Relaxed structures from a DFT study of HBr adsorbed on a free monolayer of h-BN

They can include metastable forms and reference structures, such as a clean host or a free molecule. Learned potentials proposed many of the starting structures, and made any amorphous part.

A slab (B25BrHN25), relaxed in r2SCAN+rVV10 with the first atom held:
52
Lattice="12.5026 0 0 -6.2513 10.8276 0 0 0 17" pbc="T T F"
B 0 1.444 5.028
N 1.25 0.721 5.021
N 3.751 0.721 5.024
N 6.251 0.721 5.028
N 8.752 0.721 5.031
N 11.252 0.721 5.029
B 2.502 1.444 5.026
B 5.001 1.443 5.027
B 7.501 1.443 5.03
B 10.001 1.444 5.032
N 0 2.886 5.031
N 2.5 2.887 5.028
N 5.001 2.887 5.027
N 7.501 2.886 5.029
N 10.002 2.887 5.032
B -1.251 3.609 5.033
B 1.25 3.609 5.032
B 3.751 3.608 5.029
B 6.251 3.608 5.028
B 8.751 3.608 5.031
N -1.251 5.052 5.033
N 1.25 5.052 5.032
N 3.751 5.052 5.028
N 6.251 5.052 5.024
N 8.752 5.052 5.028
B -2.501 5.774 5.031
B 0 5.774 5.033
B 2.5 5.774 5.031
B 5.001 5.772 5.026
B 7.502 5.772 5.025
N -2.501 7.218 5.028
N 0 7.218 5.032
N 2.501 7.218 5.03
N 5.001 7.217 5.022
N 7.501 7.217 5.018
B -3.75 7.939 5.023
B -1.25 7.94 5.03
B 1.25 7.939 5.032
B 3.75 7.939 5.029
B 6.251 7.932 5.023
N -3.751 9.383 5.017
N -1.25 9.383 5.027
N 1.25 9.383 5.03
N 3.75 9.383 5.029
B -4.995 10.108 5.022
B -2.499 10.106 5.024
B 0 10.105 5.03
B 2.499 10.106 5.031
B 4.995 10.108 5.031
N 6.251 9.383 5.052
H 6.351 9.33 7.173
Br 6.51 9.25 8.595

A slab (B25BrHN25), relaxed in r2SCAN+rVV10 with the first atom held:
52
Lattice="12.5026 0 0 -6.2513 10.8276 0 0 0 17" pbc="T T F"
B 0 1.444 5.028
N 1.25 0.722 5.034
N 3.751 0.722 5.043
N 6.251 0.722 5.046
N 8.752 0.722 5.042
N 11.252 0.722 5.032
B 2.501 1.444 5.038
B 5.001 1.444 5.045
B 7.502 1.444 5.044
B 10.002 1.444 5.035
N 0 2.888 5.022
N 2.5 2.888 5.037
N 5.001 2.888 5.045
N 7.502 2.888 5.043
N 10.002 2.888 5.028
B -1.25 3.608 5.02
B 1.25 3.61 5.028
B 3.751 3.61 5.042
B 6.251 3.61 5.044
B 8.752 3.61 5.034
N -1.25 5.054 5.015
N 1.25 5.054 5.023
N 3.751 5.053 5.041
N 6.251 5.053 5.043
N 8.752 5.054 5.027
B -2.502 5.776 5.02
B 0.002 5.776 5.017
B 2.501 5.775 5.035
B 5.001 5.775 5.043
B 7.501 5.775 5.037
N -2.501 7.219 5.023
N 0 7.219 5.022
N 2.501 7.219 5.037
N 5.001 7.219 5.043
N 7.502 7.219 5.038
B -3.751 7.941 5.034
B -1.25 7.941 5.029
B 1.25 7.941 5.034
B 3.751 7.941 5.041
B 6.251 7.941 5.041
N -3.751 9.384 5.038
N -1.25 9.384 5.039
N 1.25 9.384 5.041
N 3.751 9.384 5.041
N 6.251 9.384 5.039
B -5.001 10.106 5.037
B -2.5 10.106 5.04
B 0 10.106 5.042
B 2.5 10.106 5.042
B 5.001 10.106 5.038
Br -1.214 5.24 8.242
H -1.192 5.356 9.659
